Relaxed surfaces of Cu15Si4 (I-43d)

Miller indices refer to the conventional cell with roughly a = 9.7 Å. A slab's termination, or an adsorbate's site, needn't be the most stable one. Unless it was free, the lattice is the bulk crystal's, which may come from another functional.

A (100) slab with Cu8Si4 beyond the crystal's formula (128 Cu and 36 Si atoms), relaxed in r2SCAN:
164
Lattice="9.6126 0 0 0 19.2251 0 0 0 24.6012" pbc="T T F"
Si 2.743 11.797 7.24
Si 2.064 17.041 7.24
Cu 1.354 13.747 7.295
Cu 3.453 15.09 7.295
Cu 4.849 13.11 7.651
Cu 9.569 15.728 7.651
Cu 5.101 3.668 7.811
Cu 9.318 5.945 7.811
Cu 8.035 3.831 7.911
Cu 6.384 5.782 7.911
Cu 8.302 13.438 7.916
Cu 6.117 15.4 7.916
Si 6.604 1.911 7.973
Si 7.815 7.701 7.973
Si 6.722 11.577 8.008
Si 7.697 17.261 8.008
Cu 8.297 0.353 8.326
Cu 6.122 9.259 8.326
Cu 8.488 10.011 8.325
Cu 5.931 18.827 8.325
Cu 2.264 9.765 8.469
Cu 2.542 19.072 8.469
Cu 0.751 11.73 8.572
Cu 4.056 17.107 8.572
Cu 1.092 1.915 8.718
Cu 3.715 7.698 8.718
Cu 4.414 10.984 8.69
Cu 0.392 17.854 8.69
Cu 4.341 1.562 8.776
Cu 0.465 8.051 8.776
Cu 2.814 3.58 8.95
Cu 1.993 6.033 8.95
Cu 2.784 13.099 9.219
Cu 2.022 15.739 9.219
Si 0.403 4.254 9.283
Si 4.403 5.359 9.283
Si 0.38 13.999 9.496
Si 4.426 14.839 9.496
Cu 6.426 13.381 9.554
Cu 7.992 15.457 9.554
Cu 8.49 2.283 9.809
Cu 6.515 3.709 9.77
Cu 7.904 5.903 9.77
Cu 5.929 7.329 9.809
Cu 8.378 11.941 9.979
Cu 6.04 16.896 9.979
Si 0.384 0.4 10.335
Cu 6.317 1.131 10.314
Cu 8.101 8.482 10.314
Si 4.423 9.213 10.335
Si 0.398 10.046 10.274
Cu 6.286 10.751 10.315
Cu 8.133 18.087 10.315
Si 4.408 18.792 10.274
Cu 2.744 1.264 10.612
Cu 2.062 8.348 10.612
Cu 2.774 10.94 10.645
Cu 2.032 17.897 10.645
Cu 4.419 3.285 10.908
Cu 0.388 6.328 10.908
Cu 4.487 12.837 11.002
Cu 0.32 16 11.002
Cu 2.403 4.806 11.107
Cu 0.854 2.779 11.201
Cu 3.952 6.833 11.201
Cu 0.833 12.365 11.238
Cu 2.403 14.419 11.178
Cu 3.974 16.472 11.238
Cu 8.576 4.338 11.437
Cu 5.843 5.275 11.437
Cu 8.538 14.018 11.437
Cu 5.881 14.819 11.437
Cu 8.257 0.859 11.95
Cu 6.161 8.754 11.95
Si 6.8 12.428 11.929
Si 7.618 16.41 11.929
Si 6.778 2.811 11.993
Si 7.641 6.802 11.993
Cu 8.262 10.387 11.987
Cu 6.157 18.451 11.987
Cu 4.806 1.262 12.301
Cu 0 8.35 12.301
Cu 4.806 10.78 12.301
Cu 0 18.058 12.301
Si 2.834 2.811 12.608
Si 1.972 6.802 12.608
Cu 1.351 10.387 12.614
Cu 3.455 18.451 12.614
Cu 1.355 0.859 12.651
Cu 3.451 8.754 12.651
Si 2.812 12.428 12.672
Si 1.994 16.41 12.672
Cu 1.037 4.338 13.164
Cu 3.769 5.275 13.164
Cu 1.075 14.018 13.164
Cu 3.732 14.819 13.164
Cu 8.759 2.779 13.4
Cu 5.66 6.833 13.4
Cu 8.78 12.365 13.363
Cu 7.209 14.419 13.424
Cu 5.639 16.472 13.363
Cu 7.209 4.806 13.494
Cu 5.126 12.837 13.599
Cu 9.293 16 13.599
Cu 5.194 3.285 13.694
Cu 9.225 6.328 13.694
Cu 6.868 1.264 13.989
Cu 7.55 8.348 13.989
Cu 6.838 10.94 13.956
Cu 7.581 17.897 13.956
Si 9.229 0.4 14.266
Cu 3.295 1.131 14.287
Cu 1.511 8.482 14.287
Si 5.19 9.213 14.266
Si 9.215 10.046 14.328
Cu 3.327 10.751 14.286
Cu 1.479 18.087 14.286
Si 5.204 18.792 14.328
Cu 1.234 11.941 14.622
Cu 3.572 16.896 14.622
Cu 1.123 2.283 14.792
Cu 3.098 3.709 14.831
Cu 1.708 5.903 14.831
Cu 3.684 7.329 14.792
Cu 3.186 13.381 15.047
Cu 1.62 15.457 15.047
Si 9.232 13.999 15.105
Si 5.187 14.839 15.105
Si 9.209 4.254 15.318
Si 5.209 5.359 15.318
Cu 6.828 13.099 15.382
Cu 7.591 15.739 15.382
Cu 6.799 3.58 15.651
Cu 7.62 6.033 15.651
Cu 5.271 1.562 15.826
Cu 9.148 8.051 15.826
Cu 8.521 1.915 15.883
Cu 5.898 7.698 15.883
Cu 5.198 10.984 15.911
Cu 9.221 17.854 15.911
Cu 8.862 11.73 16.029
Cu 5.557 17.107 16.029
Cu 7.348 9.765 16.132
Cu 7.071 19.072 16.132
Cu 1.315 0.353 16.275
Cu 3.491 9.259 16.275
Cu 1.125 10.011 16.276
Cu 3.681 18.827 16.276
Si 3.008 1.911 16.628
Si 1.798 7.701 16.628
Si 2.89 11.577 16.593
Si 1.916 17.261 16.593
Cu 1.578 3.831 16.69
Cu 3.229 5.782 16.69
Cu 1.311 13.438 16.686
Cu 3.495 15.4 16.686
Cu 4.511 3.668 16.79
Cu 0.295 5.945 16.79
Cu 4.763 13.11 16.95
Cu 0.043 15.728 16.95
Cu 8.259 13.747 17.306
Cu 6.16 15.09 17.306
Si 6.87 11.797 17.361
Si 7.549 17.041 17.361

A (100) slab with Cu11Si4 beyond the crystal's formula (71 Cu and 20 Si atoms), relaxed in r2SCAN:
91
Lattice="9.6126 0 0 0 9.6126 0 0 0 25.4104" pbc="T T F"
Cu 3.601 1.034 7.21
Si 4.288 5.383 7.284
Si 5.354 9.113 7.308
Cu 3.56 7.623 7.604
Cu 6.055 6.822 7.668
Cu 8.083 5.152 8.032
Cu 0.032 7.206 7.965
Cu 1.531 9.26 7.996
Cu 2.075 5.544 8.099
Cu 7.572 8.897 8.067
Cu 9.243 1.151 8.289
Cu 3.701 3.374 8.259
Cu 0.352 3.667 8.284
Cu 5.673 1.521 8.561
Si 1.91 1.921 8.62
Si 7.664 2.866 8.694
Cu 5.853 4.52 8.909
Cu 3.683 9.496 9.279
Si 7.721 6.888 9.484
Si 1.973 7.55 9.516
Cu 4.038 6.166 9.609
Cu 5.7 8.242 9.633
Cu 0.331 5.711 9.838
Cu 9.299 8.69 9.852
Cu 7.523 0.819 10.14
Cu 2.076 3.912 10.145
Cu 9.548 2.416 10.393
Cu 1.629 0.451 10.517
Cu 3.585 2.07 10.511
Cu 7.929 4.428 10.554
Cu 6.161 2.738 10.714
Si 5.218 0.432 11.087
Si 4.428 4.342 11.058
Cu 6.089 6.22 11.068
Cu 3.672 8.007 11.236
Cu 2.306 5.983 11.452
Cu 7.279 8.402 11.536
Cu 8.627 6.388 11.843
Cu 1.056 8.071 11.844
Si 9.186 0.417 11.949
Si 0.44 4.398 11.916
Cu 1.325 2.037 12.385
Cu 8.349 2.818 12.5
Cu 3.247 0.396 12.587
Cu 6.829 0.911 12.738
Cu 4.757 2.414 12.7
Cu 6.324 4.408 12.703
Cu 2.812 3.99 12.792
Cu 4.44 6.001 12.881
Cu 5.21 8.588 13.056
Si 6.793 6.786 13.459
Si 2.818 7.653 13.492
Cu 0.873 6.177 13.56
Cu 8.798 8.219 13.567
Cu 8.399 4.932 13.933
Cu 1.21 9.554 13.899
Cu 0.819 3.587 14.186
Cu 8.669 1.167 14.322
Si 2.846 2.006 14.299
Si 6.763 2.794 14.384
Cu 5.163 1.084 14.731
Cu 2.887 5.583 14.842
Cu 4.498 3.64 14.869
Cu 6.867 8.919 14.892
Cu 4.847 7.23 15.026
Cu 6.356 5.135 15.275
Cu 3.265 9.302 15.257
Cu 8.131 6.891 15.56
Cu 1.509 7.528 15.569
Cu 1.055 1.543 15.777
Cu 8.588 3.201 15.812
Si 0.349 5.26 15.897
Si 9.304 9.124 15.919
Cu 2.328 3.548 16.125
Cu 6.955 1.373 16.523
Si 5.288 9.17 16.722
Si 4.336 5.308 16.765
Cu 3.923 1.534 16.865
Cu 5.789 3.516 17.146
Cu 6.089 6.864 17.13
Cu 3.576 7.594 17.127
Cu 7.967 5.159 17.324
Cu 1.708 9.274 17.333
Cu 2.071 5.698 17.401
Cu 0.014 7.206 17.443
Cu 7.579 8.748 17.386
Cu 9.245 1.175 17.742
Cu 0.44 3.673 17.804
Si 1.915 1.879 18.107
Si 7.805 2.949 18.136
Cu 3.455 3.629 18.203

A (100) slab with Cu13Si4 beyond the crystal's formula (73 Cu and 20 Si atoms), relaxed in r2SCAN:
93
Lattice="9.6126 0 0 0 9.6126 0 0 0 25.4104" pbc="T T F"
Cu 3.681 1.141 7.198
Cu 5.931 3.665 7.198
Si 4.28 5.363 7.238
Si 5.333 9.055 7.238
Cu 6.075 6.815 7.579
Cu 3.537 7.604 7.579
Cu 0 7.209 7.945
Cu 8.047 5.143 7.959
Cu 1.566 9.276 7.959
Cu 2.053 5.542 8.067
Cu 7.559 8.877 8.067
Cu 9.268 1.129 8.286
Cu 0.345 3.677 8.286
Cu 5.81 1.414 8.422
Cu 3.802 3.393 8.422
Si 1.945 1.94 8.626
Si 7.668 2.866 8.626
Cu 5.913 4.886 9.237
Cu 3.699 9.533 9.237
Si 7.682 6.84 9.512
Si 1.931 7.579 9.512
Cu 3.935 6.189 9.587
Cu 5.677 8.23 9.587
Cu 0.327 5.744 9.837
Cu 9.286 8.675 9.837
Cu 7.537 0.854 10.133
Cu 2.075 3.952 10.133
Cu 0 2.403 10.364
Cu 1.633 0.415 10.51
Cu 7.98 4.392 10.51
Cu 3.518 2.059 10.604
Cu 6.094 2.747 10.604
Si 5.219 0.433 11.077
Si 4.394 4.373 11.077
Cu 5.985 6.379 11.203
Cu 3.628 8.039 11.203
Cu 2.308 5.986 11.496
Cu 7.305 8.433 11.496
Cu 8.59 6.366 11.846
Cu 1.023 8.053 11.846
Si 9.179 0.416 11.92
Si 0.434 4.39 11.92
Cu 1.305 2.002 12.412
Cu 8.308 2.805 12.412
Cu 3.272 0.391 12.628
Cu 6.341 4.416 12.628
Cu 4.806 2.403 12.705
Cu 6.819 0.869 12.782
Cu 2.794 3.938 12.782
Cu 4.405 5.905 12.998
Cu 5.208 8.514 12.998
Si 6.793 6.776 13.49
Si 2.819 7.643 13.49
Cu 0.844 6.187 13.564
Cu 8.769 8.232 13.564
Cu 8.389 4.902 13.914
Cu 1.224 9.517 13.914
Cu 8.782 1.225 14.207
Cu 0.83 3.582 14.207
Si 2.836 1.99 14.333
Si 6.777 2.816 14.333
Cu 5.15 1.115 14.806
Cu 4.462 3.691 14.806
Cu 2.818 5.577 14.9
Cu 6.795 8.842 14.9
Cu 4.806 7.209 15.046
Cu 6.355 5.134 15.277
Cu 3.257 9.285 15.277
Cu 8.147 6.883 15.573
Cu 1.465 7.536 15.573
Cu 1.02 1.532 15.824
Cu 8.592 3.274 15.824
Si 0.37 5.279 15.898
Si 9.243 9.14 15.898
Cu 7.289 1.296 16.173
Cu 2.323 3.51 16.173
Si 4.344 5.265 16.784
Si 5.269 9.154 16.784
Cu 3.817 1.399 16.989
Cu 5.796 3.407 16.989
Cu 6.08 6.865 17.124
Cu 3.532 7.554 17.124
Cu 7.945 5.156 17.343
Cu 1.667 9.263 17.343
Cu 2.067 5.644 17.451
Cu 0 7.209 17.466
Cu 7.546 8.775 17.451
Cu 9.218 1.134 17.831
Cu 0.394 3.672 17.831
Cu 6.069 1.278 18.212
Si 1.846 1.877 18.173
Si 7.767 2.929 18.173
Cu 3.544 3.528 18.212

A (100) slab (75 Cu and 20 Si atoms), relaxed in r2SCAN:
95
Lattice="9.6126 0 0 0 9.6126 0 0 0 26.1557" pbc="T T F"
Cu 6.986 1.22 7.448
Cu 5.862 3.527 7.543
Cu 3.631 0.99 7.554
Si 4.305 5.35 7.585
Si 5.452 9.085 7.63
Cu 3.608 7.626 7.9
Cu 6.073 6.773 8.018
Cu 8.036 5.128 8.339
Cu 0.077 7.117 8.31
Cu 7.72 8.689 8.33
Cu 1.524 9.216 8.317
Cu 9.247 1.11 8.541
Cu 2.104 5.549 8.456
Cu 3.616 3.404 8.638
Cu 0.374 3.69 8.648
Si 1.901 1.876 8.964
Si 7.654 2.864 8.988
Cu 5.375 1.59 9.172
Cu 5.89 4.747 9.6
Cu 3.656 9.425 9.632
Cu 4.009 6.202 9.939
Si 7.714 6.823 9.892
Si 1.982 7.558 9.895
Cu 5.766 8.291 9.943
Cu 0.368 5.725 10.229
Cu 9.313 8.629 10.222
Cu 7.491 0.772 10.382
Cu 2.059 3.895 10.536
Cu 9.537 2.343 10.686
Cu 1.614 0.411 10.858
Cu 3.546 2.052 10.91
Cu 8.007 4.418 10.881
Cu 6.234 2.749 11.138
Si 5.219 0.433 11.452
Si 4.404 4.377 11.482
Cu 6.018 6.346 11.538
Cu 3.704 7.986 11.604
Cu 2.352 5.968 11.845
Cu 7.333 8.426 11.885
Cu 8.628 6.373 12.228
Cu 1.078 8.058 12.229
Si 9.187 0.424 12.291
Si 0.45 4.386 12.284
Cu 1.369 2.041 12.675
Cu 8.364 2.821 12.823
Cu 3.286 0.377 12.968
Cu 6.342 4.422 13.044
Cu 6.846 0.907 13.107
Cu 4.761 2.422 13.076
Cu 2.801 3.998 13.227
Cu 4.441 5.97 13.381
Cu 5.251 8.537 13.384
Si 6.805 6.788 13.847
Cu 0.892 6.147 13.923
Si 2.832 7.681 13.896
Cu 8.821 8.223 13.941
Cu 8.399 4.905 14.31
Cu 1.241 9.573 14.258
Cu 0.777 3.49 14.539
Cu 8.762 1.212 14.629
Si 2.834 1.996 14.672
Si 6.778 2.804 14.715
Cu 5.174 1.001 15.047
Cu 4.477 3.675 15.23
Cu 2.866 5.642 15.284
Cu 6.855 8.84 15.286
Cu 4.79 7.302 15.468
Cu 6.324 5.173 15.622
Cu 3.198 9.345 15.767
Cu 8.149 6.862 15.923
Cu 1.427 7.533 15.932
Cu 1.113 1.47 16.235
Cu 8.623 3.222 16.216
Si 0.368 5.244 16.256
Si 9.245 9.133 16.27
Cu 2.241 3.597 16.484
Cu 7.185 1.329 16.587
Cu 3.965 1.848 16.986
Si 4.299 5.32 17.183
Si 5.286 9.186 17.175
Cu 5.823 3.602 17.499
Cu 6.116 6.846 17.515
Cu 3.537 7.586 17.604
Cu 7.976 5.122 17.701
Cu 2.023 5.709 17.832
Cu 9.532 7.151 17.848
Cu 7.552 8.795 17.825
Cu 1.498 9.112 17.831
Cu 9.207 1.148 18.155
Cu 0.452 3.608 18.243
Cu 5.919 1.38 18.614
Si 1.9 1.764 18.555
Si 7.772 2.919 18.56
Cu 3.383 3.608 18.591
Cu 3.64 0.221 18.714

A (100) slab with Cu2Si18 beyond the crystal's formula (62 Cu and 34 Si atoms), relaxed in r2SCAN:
96
Lattice="9.6126 0 0 0 9.6126 0 0 0 26.1557" pbc="T T F"
Si 1.486 0.61 6.995
Si 8.126 4.196 6.995
Si 0 2.403 7.149
Si 3.435 1.958 7.451
Si 6.177 2.849 7.451
Si 5.311 0.446 7.706
Si 4.301 4.36 7.706
Si 5.899 6.576 7.891
Si 3.714 7.843 7.891
Cu 2.349 5.932 8.25
Cu 7.263 8.487 8.25
Cu 8.369 6.084 8.477
Cu 1.244 8.335 8.477
Si 9.072 0.453 8.715
Si 0.541 4.353 8.715
Cu 1.39 1.982 9.116
Cu 8.222 2.824 9.116
Cu 3.296 0.305 9.363
Cu 6.316 4.501 9.363
Cu 4.806 2.403 9.45
Cu 6.773 0.848 9.596
Cu 2.839 3.958 9.596
Cu 4.417 5.952 9.793
Cu 5.196 8.467 9.793
Cu 0.793 6.225 10.173
Cu 8.82 8.193 10.173
Si 6.838 6.779 10.296
Si 2.774 7.64 10.296
Cu 1.181 -0.001 10.704
Cu 8.431 4.807 10.704
Cu 8.743 1.322 11.016
Cu 0.869 3.485 11.016
Si 2.846 1.966 11.136
Si 6.766 2.84 11.136
Cu 5.163 1.068 11.5
Cu 4.45 3.738 11.5
Cu 2.747 5.63 11.72
Cu 6.866 8.789 11.72
Cu 4.806 7.209 11.886
Cu 6.375 5.188 12.024
Cu 3.238 9.231 12.024
Cu 8.323 6.857 12.221
Cu 1.29 7.562 12.221
Cu 1.058 1.568 12.695
Cu 8.555 3.238 12.695
Si 0.438 5.223 12.651
Si 9.174 9.196 12.651
Cu 7.209 1.206 13.078
Cu 2.403 3.6 13.078
Cu 3.748 1.568 13.46
Cu 5.864 3.238 13.46
Si 4.368 5.223 13.505
Si 5.245 9.196 13.505
Cu 6.096 6.857 13.934
Cu 3.517 7.562 13.934
Cu 8.044 5.188 14.132
Cu 1.568 9.231 14.132
Cu 0 7.209 14.27
Cu 2.06 5.63 14.435
Cu 7.553 8.789 14.435
Cu 9.256 1.068 14.656
Cu 0.356 3.738 14.656
Si 1.96 1.966 15.019
Si 7.653 2.84 15.019
Cu 5.676 1.322 15.14
Cu 3.937 3.485 15.14
Cu 3.625 -0.001 15.451
Cu 5.988 4.807 15.451
Si 7.58 6.779 15.86
Si 2.032 7.64 15.86
Cu 4.013 6.225 15.982
Cu 5.599 8.193 15.982
Cu 0.389 5.952 16.363
Cu 9.223 8.467 16.363
Cu 7.646 0.848 16.56
Cu 1.967 3.958 16.56
Cu 0 2.403 16.706
Cu 1.51 0.305 16.792
Cu 8.102 4.501 16.792
Cu 3.416 1.982 17.04
Cu 6.197 2.824 17.04
Si 5.347 0.453 17.441
Si 4.265 4.353 17.441
Cu 6.05 6.084 17.678
Cu 3.563 8.335 17.678
Cu 2.457 5.932 17.905
Cu 7.156 8.487 17.905
Si 8.52 6.576 18.265
Si 1.092 7.843 18.265
Si 9.107 0.446 18.45
Si 0.505 4.36 18.45
Si 1.371 1.958 18.705
Si 8.242 2.849 18.705
Si 4.806 2.403 19.007
Si 3.32 0.61 19.161
Si 6.293 4.196 19.161

A (100) slab with Cu9Si20 beyond the crystal's formula (54 Cu and 32 Si atoms), relaxed in r2SCAN:
86
Lattice="9.6126 0 0 0 9.6126 0 0 0 24.6012" pbc="T T F"
Si 3.166 0.142 7.021
Si 6.446 4.665 7.021
Si 5.486 1.284 7.136
Si 1.919 2.138 7.1
Si 7.693 2.668 7.1
Si 4.127 3.522 7.136
Si 3.946 6.3 7.676
Si 5.666 8.119 7.676
Si 7.673 6.68 7.883
Si 1.939 7.739 7.883
Cu 0 2.403 8.44
Cu 0.37 6.017 8.379
Cu 9.243 8.402 8.379
Cu 7.506 0.91 8.678
Cu 2.106 3.896 8.678
Cu 1.553 0.376 8.846
Cu 8.059 4.43 8.846
Cu 3.602 1.845 8.923
Cu 6.011 2.961 8.923
Cu 5.853 6.313 9.457
Cu 3.76 8.106 9.457
Si 5.285 0.337 9.565
Si 4.328 4.47 9.565
Cu 2.428 6.047 9.846
Cu 7.185 8.372 9.846
Si 9.199 0.405 10.292
Si 0.413 4.402 10.292
Cu 8.497 6.357 10.318
Cu 1.115 8.062 10.318
Cu 1.311 2.075 10.65
Cu 8.302 2.731 10.65
Cu 3.246 0.367 10.994
Cu 4.806 2.403 11.009
Cu 6.366 4.439 10.994
Cu 6.853 0.791 11.247
Cu 2.759 4.015 11.247
Cu 4.467 5.931 11.511
Cu 5.146 8.488 11.511
Cu 0.839 6.132 11.941
Si 6.795 6.798 11.919
Si 2.817 7.621 11.919
Cu 8.773 8.287 11.941
Cu 1.202 0 12.301
Cu 8.411 4.806 12.301
Cu 8.773 1.325 12.66
Si 2.817 1.991 12.682
Si 6.795 2.815 12.682
Cu 0.839 3.481 12.66
Cu 5.146 1.125 13.09
Cu 4.467 3.682 13.09
Cu 2.759 5.597 13.354
Cu 6.853 8.821 13.354
Cu 6.366 5.174 13.607
Cu 4.806 7.209 13.592
Cu 3.246 9.245 13.607
Cu 8.302 6.882 13.951
Cu 1.311 7.537 13.951
Cu 1.115 1.551 14.283
Cu 8.497 3.255 14.283
Si 0.413 5.211 14.31
Si 9.199 9.208 14.31
Cu 7.185 1.24 14.755
Cu 2.428 3.566 14.755
Si 4.328 5.143 15.036
Si 5.285 9.276 15.036
Cu 3.76 1.507 15.145
Cu 5.853 3.299 15.145
Cu 6.011 6.651 15.678
Cu 3.602 7.768 15.678
Cu 8.059 5.182 15.755
Cu 1.553 9.236 15.755
Cu 2.106 5.716 15.923
Cu 7.506 8.703 15.923
Cu 9.243 1.21 16.222
Cu 0.37 3.596 16.222
Cu 0 7.209 16.162
Si 1.939 1.874 16.718
Si 7.673 2.932 16.718
Si 5.666 1.494 16.925
Si 3.946 3.312 16.925
Si 4.127 6.091 17.466
Si 7.693 6.945 17.501
Si 1.919 7.474 17.501
Si 5.486 8.328 17.466
Si 6.446 4.948 17.58
Si 3.166 9.471 17.58
